Relaxed crystal structures

CaRu3C (Pm-3m), relaxed in r2SCAN:
{"group": "Pm-3m", "cell": {"a": 4.128}, "sites": [["Ca", "1a", 0, 0, 0], ["Ru", "3c", 0, 0.5, 0.5], ["C", "1b", 0.5, 0.5, 0.5]]}

BaRu3C (Pm-3m), relaxed in r2SCAN:
{"group": "Pm-3m", "cell": {"a": 4.262}, "sites": [["Ba", "1a", 0, 0, 0], ["Ru", "3c", 0, 0.5, 0.5], ["C", "1b", 0.5, 0.5, 0.5]]}

SrRu3C (Pm-3m), relaxed in r2SCAN:
{"group": "Pm-3m", "cell": {"a": 4.202}, "sites": [["Sr", "1a", 0, 0, 0], ["Ru", "3c", 0, 0.5, 0.5], ["C", "1b", 0.5, 0.5, 0.5]]}
